Relaxed structures: NaLuPo2

Superlattices of NaLuPo2 and NaLuTe2 were built with (0001) interfaces. Each has n planes of Po and then n of Te, and n was varied. Indices refer to the conventional cell of the ordered crystal (R-3m). On the cubic axes of the simpler crystal in which Na and Lu aren't told apart, (0001) is of the type {111}. Each stands free: its atoms and lattice relaxed, so the two kinds of layer share one in-plane lattice. The two pure crystals are given unstrained, in the same structure.

NaLuPo2 (R-3m), relaxed in r2SCAN+D3(BJ)-ATM+SOC (our DFT code):
{"group": "R-3m", "cell": {"a": 4.428, "c": 22.88}, "sites": [["Lu", "3b", 0, 0, 0.5], ["Na", "3a", 0, 0, 0], ["Po", "6c", 0, 0, 0.2444]]}

NaLuPo2 (R-3m), relaxed in MS0 (VASP):
{"group": "R-3m", "cell": {"a": 4.419, "c": 22.964}, "sites": [["Lu", "3b", 0, 0, 0.5], ["Na", "3a", 0, 0, 0], ["Po", "6c", 0, 0, 0.2432]]}

NaLuPoTe (R3m), 1 + 1 superlattice, relaxed in PBEsol (our DFT code):
{"group": "R3m", "cell": {"a": 4.342, "c": 22.679}, "sites": [["Lu", "3a", 0, 0, 0.5026], ["Na", "3a", 0, 0, 0.9976], ["Po", "3a", 0, 0, 0.7566], ["Te", "3a", 0, 0, 0.2432]]}

NaLuPoTe (R3m), 1 + 1 superlattice, relaxed in r2SCAN+D3(BJ)-ATM+SOC (our DFT code):
{"group": "R3m", "cell": {"a": 4.371, "c": 22.583}, "sites": [["Lu", "3a", 0, 0, 0.4974], ["Na", "3a", 0, 0, 0.0025], ["Po", "3a", 0, 0, 0.244], ["Te", "3a", 0, 0, 0.756]]}

NaLuPoTe (R3m), 1 + 1 superlattice, relaxed in MS0 (VASP):
{"group": "R3m", "cell": {"a": 4.375, "c": 22.755}, "sites": [["Lu", "3a", 0, 0, 0.4979], ["Na", "3a", 0, 0, 0.0026], ["Po", "3a", 0, 0, 0.2425], ["Te", "3a", 0, 0, 0.7569]]}

NaLuPoTe (R-3m), 2 + 2 superlattice, relaxed in PBEsol (our DFT code):
{"group": "R-3m", "cell": {"a": 4.346, "c": 45.309}, "sites": [["Lu", "6c", 0, 0, 0.2477], ["Na", "3a", 0, 0, 0], ["Na", "3b", 0, 0, 0.5], ["Po", "6c", 0, 0, 0.3792], ["Te", "6c", 0, 0, 0.1224]]}

NaLuPoTe (R-3m), 2 + 2 superlattice, relaxed in r2SCAN+D3(BJ)-ATM+SOC (our DFT code):
{"group": "R-3m", "cell": {"a": 4.374, "c": 45.138}, "sites": [["Lu", "6c", 0, 0, 0.2478], ["Na", "3a", 0, 0, 0], ["Na", "3b", 0, 0, 0.5], ["Po", "6c", 0, 0, 0.3787], ["Te", "6c", 0, 0, 0.1227]]}

NaLuPoTe (P3m1), 3 + 3 superlattice, relaxed in PBEsol (our DFT code):
{"group": "P3m1", "cell": {"a": 4.344, "c": 22.671}, "sites": [["Lu", "1a", 0, 0, 0.498], ["Lu", "1b", "1/3", "2/3", 0.8314], ["Lu", "1c", "2/3", "1/3", 0.1733], ["Na", "1a", 0, 0, 0.002], ["Na", "1b", "1/3", "2/3", 0.3352], ["Na", "1c", "2/3", "1/3", 0.6604], ["Po", "1a", 0, 0, 0.7524], ["Po", "1b", "1/3", "2/3", 0.0938], ["Po", "1c", "2/3", "1/3", 0.9104], ["Te", "1a", 0, 0, 0.247], ["Te", "1b", "1/3", "2/3", 0.5723], ["Te", "1c", "2/3", "1/3", 0.4238]]}

NaLuPoTe (P3m1), 3 + 3 superlattice, relaxed in r2SCAN+D3(BJ)-ATM+SOC (our DFT code):
{"group": "P3m1", "cell": {"a": 4.373, "c": 22.575}, "sites": [["Lu", "1a", 0, 0, 0.4981], ["Lu", "1b", "1/3", "2/3", 0.8315], ["Lu", "1c", "2/3", "1/3", 0.173], ["Na", "1a", 0, 0, 0.0019], ["Na", "1b", "1/3", "2/3", 0.3351], ["Na", "1c", "2/3", "1/3", 0.6606], ["Po", "1a", 0, 0, 0.7518], ["Po", "1b", "1/3", "2/3", 0.0929], ["Po", "1c", "2/3", "1/3", 0.9113], ["Te", "1a", 0, 0, 0.2475], ["Te", "1b", "1/3", "2/3", 0.5732], ["Te", "1c", "2/3", "1/3", 0.4233]]}

NaLuTe2 (R-3m), relaxed in r2SCAN+D3(BJ)-ATM+SOC (our DFT code):
{"group": "R-3m", "cell": {"a": 4.32, "c": 22.262}, "sites": [["Lu", "3b", 0, 0, 0.5], ["Na", "3a", 0, 0, 0], ["Te", "6c", 0, 0, 0.2436]]}

NaLuTe2 (R-3m), relaxed in MS0 (VASP):
{"group": "R-3m", "cell": {"a": 4.35, "c": 22.299}, "sites": [["Lu", "3b", 0, 0, 0.5], ["Na", "3a", 0, 0, 0], ["Te", "6c", 0, 0, 0.2426]]}
